Relaxed point defects in Th6Pd16In7 (Fm-3m)

Each is one defect in a periodic cell, named by the atoms that it adds and removes. Nearby atoms may have rearranged, and its site needn't be the most stable one. Unless it was free, the lattice is the bulk crystal's, which may come from another functional.

One interstitial C atom (CIn14Pd32Th12), relaxed in r2SCAN with the lattice free:
59
Lattice="-6.6182 -0.0001 6.6182 6.618 0 6.618 0.0001 13.2592 -0.0001" pbc="T T T"
Th -0.012 2.649 0.018
In -0.011 6.606 0.017
Th -0.012 10.566 0.018
C -0.015 13.232 0.021
Pd -1.618 5.004 1.624
Pd 1.595 5.004 1.625
Pd -1.618 8.209 1.624
Pd 1.595 8.209 1.624
Pd -2.206 2.171 2.212
Pd 2.182 2.171 2.212
Pd -2.205 11.041 2.211
Pd 2.183 11.041 2.211
Th -0.012 13.236 2.696
In -0.012 3.28 3.322
In -3.32 6.606 3.326
In 3.298 6.606 3.327
In -0.011 9.932 3.321
In -3.321 13.235 3.327
In 3.297 13.236 3.327
Th -0.012 6.606 3.779
Pd -4.436 2.17 4.442
Pd 4.413 2.171 4.442
Pd -4.435 11.041 4.442
Pd 4.413 11.041 4.441
Pd -2.167 4.447 4.481
Pd 2.143 4.447 4.481
Pd -2.166 8.765 4.481
Pd 2.143 8.765 4.481
Pd -1.614 1.582 5.033
Pd 1.59 1.584 5.034
Pd -5.023 5.004 5.029
Pd 4.999 5.004 5.029
Pd -5.023 8.208 5.029
Pd 5 8.209 5.029
Pd -1.613 11.63 5.034
Pd 1.59 11.629 5.034
In -3.326 3.28 6.636
In 3.302 3.28 6.636
Th -0.011 3.714 6.636
Th -2.868 6.606 6.636
Th 2.845 6.606 6.636
Th -0.011 9.497 6.635
In -3.326 9.931 6.635
In 3.303 9.932 6.635
Th -3.947 13.235 6.636
In -0.011 13.236 6.635
Th 3.928 13.236 6.636
Pd -1.614 1.582 8.238
Pd 1.591 1.582 8.238
Pd -1.613 11.63 8.237
Pd 1.59 11.63 8.237
Pd -2.167 4.447 8.791
Pd 2.143 4.447 8.791
Pd -2.166 8.765 8.79
Pd 2.143 8.765 8.79
Th -0.012 6.606 9.493
In -0.011 9.931 9.95
In -0.012 3.28 9.95
Th -0.012 13.235 10.571
